Relaxed structures: I4/mmm In(110) on Fd-3m YNi2(100)

9 cells of In(110) on 4 of YNi2(100), with [1-1-1] along [011]; the film is strained by +1.2% and +0.3% in the plane and −1.3% along its normal. The learned potential PET-MAD placed the film on the substrate, for up to three pairs of terminations. DFT then relaxed up to 6 Å on each side of the interface, with the rest of the substrate held and the rest of the film rigid, and the same atoms of each slab alone.

The interface (In45Ni56Y28), relaxed in r2SCAN+rVV10:
129
Lattice="10.0423 0 0 0 10.0423 0 0 0 35.84" pbc="T T F"
Y 0.005 2.504 6.616
Y 5.027 2.504 6.616
Y 0.005 7.525 6.616
Y 5.027 7.525 6.616
Ni 2.514 1.234 7.659
Ni 7.535 1.234 7.659
Ni 2.513 3.778 7.655
Ni 7.534 3.778 7.655
Ni 2.514 6.255 7.659
Ni 7.535 6.255 7.659
Ni 2.513 8.799 7.655
Ni 7.534 8.799 7.655
Y 0 5.015 8.507
Y 5.022 5.015 8.507
Y 0 10.036 8.507
Y 5.022 10.036 8.507
Ni 1.228 2.509 9.292
Ni 3.79 2.509 9.293
Ni 6.25 2.509 9.292
Ni 8.811 2.509 9.293
Ni 1.228 7.53 9.292
Ni 3.79 7.53 9.293
Ni 6.25 7.53 9.292
Ni 8.811 7.53 9.293
Y 2.512 0 10.244
Y 7.533 0 10.244
Y 2.512 5.021 10.244
Y 7.533 5.021 10.244
Ni 0.001 1.257 11.102
Ni 5.022 1.257 11.102
Ni 0.001 3.762 11.1
Ni 5.022 3.762 11.1
Ni 0.001 6.278 11.102
Ni 5.022 6.278 11.102
Ni 0.001 8.783 11.1
Ni 5.022 8.783 11.1
Y 2.511 2.511 11.983
Y 7.532 2.511 11.983
Y 2.511 7.532 11.983
Y 7.532 7.532 11.983
Ni 1.255 0 12.87
Ni 3.766 0 12.87
Ni 6.276 0 12.87
Ni 8.787 0 12.87
Ni 1.255 5.021 12.87
Ni 3.766 5.021 12.87
Ni 6.276 5.021 12.87
Ni 8.787 5.021 12.87
Y 0.018 2.517 13.787
Y 5.004 2.518 13.786
Y 0.024 7.529 13.771
Y 4.997 7.529 13.771
Ni 2.512 1.224 14.608
Ni 2.512 3.786 14.608
Ni 2.51 6.254 14.626
Ni 7.533 6.292 14.592
Ni 2.51 8.801 14.618
Ni 7.534 8.788 14.591
Ni 7.534 1.262 14.659
Ni 7.534 3.76 14.659
Y 5.206 5.051 15.63
Y 9.861 5.052 15.631
Y 5.181 10.018 15.61
Y 9.885 10.016 15.614
Ni 1.294 2.501 16.315
Ni 3.73 2.502 16.316
Ni 1.266 7.527 16.35
Ni 3.754 7.526 16.345
Ni 6.325 7.545 16.328
Ni 8.741 7.545 16.334
Ni 6.258 2.512 16.39
Ni 8.811 2.512 16.39
Y 2.514 5.032 17.301
Y 2.514 10.012 17.325
Y 7.533 0.475 17.952
Y 7.535 4.513 17.993
Ni 5.078 6.336 18.047
Ni 5.056 8.735 18.038
Ni 10.008 8.735 18.049
Ni 0.159 1.303 18.102
Ni 4.87 1.304 18.102
Ni 0.174 3.688 18.102
Ni 4.854 3.689 18.102
Ni 9.989 6.332 18.052
In 7.527 7.499 18.719
In 2.521 7.496 19.033
In 2.518 2.518 19.115
In 9.031 2.54 20.12
In 6.039 2.551 20.121
In 0.645 5.127 20.202
In 4.416 5.141 20.204
In 0.645 9.869 20.227
In 4.449 9.859 20.23
In 7.593 9.233 21.208
In 7.577 4.666 21.956
In 5.55 7.177 22.044
In 2.55 1.459 22.088
In 9.629 7.186 22.052
In 2.567 8.344 22.286
In 2.542 4.532 22.451
In 5.792 1.317 22.687
In 9.377 1.327 22.688
In 0.887 3.036 24.704
In 4.234 3.036 24.704
In 7.582 3.036 24.704
In 0.887 6.384 24.704
In 4.234 6.384 24.704
In 7.582 6.384 24.704
In 0.887 9.731 24.704
In 4.234 9.731 24.704
In 7.582 9.731 24.704
In 2.562 1.357 27.008
In 5.909 1.357 27.008
In 9.257 1.357 27.008
In 2.562 4.705 27.008
In 5.909 4.705 27.008
In 9.257 4.705 27.008
In 2.562 8.052 27.008
In 5.909 8.052 27.008
In 9.257 8.052 27.008
In 0.888 3.035 29.313
In 4.236 3.035 29.313
In 7.583 3.035 29.313
In 0.888 6.382 29.313
In 4.236 6.382 29.313
In 7.583 6.382 29.313
In 0.888 9.73 29.313
In 4.236 9.73 29.313
In 7.583 9.73 29.313

The strained slab of I4/mmm In(110) alone (In45), relaxed in r2SCAN+rVV10:
45
Lattice="10.0423 0 0 0 10.0423 0 0 0 22.4" pbc="T T F"
In 0.887 3.09 6.402
In 4.235 3.09 6.402
In 7.582 3.09 6.402
In 0.887 6.437 6.402
In 4.235 6.437 6.402
In 7.582 6.437 6.402
In 0.887 9.785 6.402
In 4.235 9.785 6.402
In 7.582 9.785 6.402
In 2.561 1.416 8.83
In 5.908 1.416 8.83
In 9.256 1.416 8.83
In 2.561 4.764 8.83
In 5.908 4.764 8.83
In 9.256 4.764 8.83
In 2.561 8.111 8.83
In 5.908 8.111 8.83
In 9.256 8.111 8.83
In 0.888 3.091 11.206
In 4.235 3.091 11.206
In 7.583 3.091 11.206
In 0.888 6.438 11.206
In 4.235 6.438 11.206
In 7.583 6.438 11.206
In 0.888 9.786 11.206
In 4.235 9.786 11.206
In 7.583 9.786 11.206
In 2.563 1.411 13.511
In 5.91 1.411 13.511
In 9.258 1.411 13.511
In 2.563 4.759 13.511
In 5.91 4.759 13.511
In 9.258 4.759 13.511
In 2.563 8.106 13.511
In 5.91 8.106 13.511
In 9.258 8.106 13.511
In 0.889 3.089 15.816
In 4.237 3.089 15.816
In 7.584 3.089 15.816
In 0.889 6.437 15.816
In 4.237 6.437 15.816
In 7.584 6.437 15.816
In 0.889 9.784 15.816
In 4.237 9.784 15.816
In 7.584 9.784 15.816
